Relaxed structures: Ir(111) on In2O3(01−12) (corundum structure)

The metal film is strained to fit the substrate, and the learned potential PET-MAD placed it. DFT then relaxed the substrate's upper half and the film's two nearest planes, with the rest of the film rigid.

The strained film alone (40 Ir atoms), relaxed in r2SCAN+rVV10:
40
Lattice="5.4973 0 0 0 11.5565 0 0 0 30.1401" pbc="T T F"
Ir 2.279 0.882 18.009
Ir 5.036 0.876 17.999
Ir 0.601 3.22 18.015
Ir 3.354 3.219 18.014
Ir 1.728 5.534 18.008
Ir 4.475 5.535 18.011
Ir 0.25 7.765 17.975
Ir 2.996 7.77 17.975
Ir 1.02 10.199 18.036
Ir 3.764 10.207 18.043
Ir 0.863 1.667 20.179
Ir 3.613 1.666 20.182
Ir 1.974 3.976 20.189
Ir 4.721 3.976 20.184
Ir 0.339 6.288 20.193
Ir 3.086 6.286 20.194
Ir 1.481 8.582 20.16
Ir 4.229 8.581 20.159
Ir 2.478 10.925 20.213
Ir 5.229 10.922 20.211
Ir 1.115 0.12 22.357
Ir 3.864 0.12 22.357
Ir 2.215 2.431 22.357
Ir 4.963 2.431 22.357
Ir 0.565 4.742 22.357
Ir 3.314 4.742 22.357
Ir 1.665 7.054 22.357
Ir 4.413 7.054 22.357
Ir 0.016 9.365 22.357
Ir 2.764 9.365 22.357
Ir 2.398 0.89 24.571
Ir 5.146 0.89 24.571
Ir 0.749 3.202 24.571
Ir 3.497 3.202 24.571
Ir 1.848 5.513 24.571
Ir 4.597 5.513 24.571
Ir 0.199 7.824 24.571
Ir 2.948 7.824 24.571
Ir 1.298 10.135 24.571
Ir 4.047 10.135 24.571

The substrate's slab alone (24 In and 36 O atoms), relaxed in r2SCAN+rVV10:
60
Lattice="5.4973 0 0 0 11.5565 0 0 0 30.1401" pbc="T T F"
O 0.818 1.825 5.5
O 1.927 4.714 5.5
O 0.818 7.603 5.5
O 1.927 10.492 5.5
In 2.625 0.891 5.866
In 0.12 3.78 5.866
In 2.625 6.669 5.866
In 0.12 9.558 5.866
O 3.861 2.499 6.536
O 4.381 5.388 6.536
O 3.861 8.277 6.536
O 4.381 11.166 6.536
In 5.479 1.202 7.462
In 2.764 4.092 7.462
In 5.479 6.981 7.462
In 2.764 9.87 7.462
O 1.924 0.398 7.881
O 0.821 3.287 7.88
O 1.924 6.177 7.881
O 0.821 9.066 7.88
O 4.673 1.434 9.427
O 3.571 4.324 9.427
O 4.673 7.213 9.427
O 3.571 10.102 9.427
In 2.747 0.615 9.801
In 0 3.504 9.801
In 2.747 6.393 9.801
In 0 9.283 9.801
O 1.629 2.204 10.639
O 1.12 5.093 10.639
O 1.629 7.982 10.639
O 1.12 10.871 10.639
In 5.496 0.904 11.472
In 2.748 3.793 11.472
In 5.496 6.682 11.472
In 2.748 9.571 11.472
O 3.57 0.084 11.845
O 4.673 2.974 11.845
O 3.57 5.863 11.845
O 4.673 8.752 11.845
O 0.82 1.12 13.392
O 1.925 4.009 13.392
O 0.82 6.898 13.392
O 1.925 9.787 13.392
In 2.763 0.316 13.81
In 5.479 3.205 13.81
In 2.763 6.094 13.81
In 5.479 8.983 13.81
O 3.861 1.908 14.735
O 4.38 4.797 14.736
O 3.861 7.686 14.735
O 4.38 10.575 14.736
In 0.119 0.627 15.405
In 2.625 3.516 15.405
In 0.119 6.405 15.405
In 2.625 9.294 15.405
O 0.817 2.584 15.771
O 1.927 5.473 15.771
O 0.817 8.362 15.771
O 1.927 11.251 15.771

The strained film alone (40 Ir atoms), relaxed in r2SCAN+rVV10:
40
Lattice="5.4973 0 0 0 11.5565 0 0 0 30.1401" pbc="T T F"
Ir 1.653 1.369 17.979
Ir 4.402 1.369 17.979
Ir 0.004 3.68 17.979
Ir 2.753 3.68 17.979
Ir 1.104 5.991 17.979
Ir 3.852 5.991 17.979
Ir 2.203 8.303 17.979
Ir 4.952 8.303 17.979
Ir 0.554 10.614 17.979
Ir 3.302 10.614 17.979
Ir 0.245 2.13 20.154
Ir 2.994 2.13 20.154
Ir 1.345 4.442 20.154
Ir 4.093 4.442 20.154
Ir 2.444 6.753 20.154
Ir 5.193 6.753 20.154
Ir 0.795 9.064 20.154
Ir 3.544 9.064 20.154
Ir 1.894 11.376 20.154
Ir 4.643 11.376 20.154
Ir 0.47 0.583 22.323
Ir 3.219 0.583 22.323
Ir 1.57 2.894 22.323
Ir 4.318 2.894 22.323
Ir 2.669 5.206 22.323
Ir 5.418 5.206 22.323
Ir 1.02 7.517 22.323
Ir 3.769 7.517 22.323
Ir 2.119 9.828 22.323
Ir 4.868 9.828 22.323
Ir 1.753 1.354 24.537
Ir 4.502 1.354 24.537
Ir 0.104 3.665 24.537
Ir 2.852 3.665 24.537
Ir 1.203 5.976 24.537
Ir 3.952 5.976 24.537
Ir 2.303 8.287 24.537
Ir 5.051 8.287 24.537
Ir 0.653 10.599 24.537
Ir 3.402 10.599 24.537
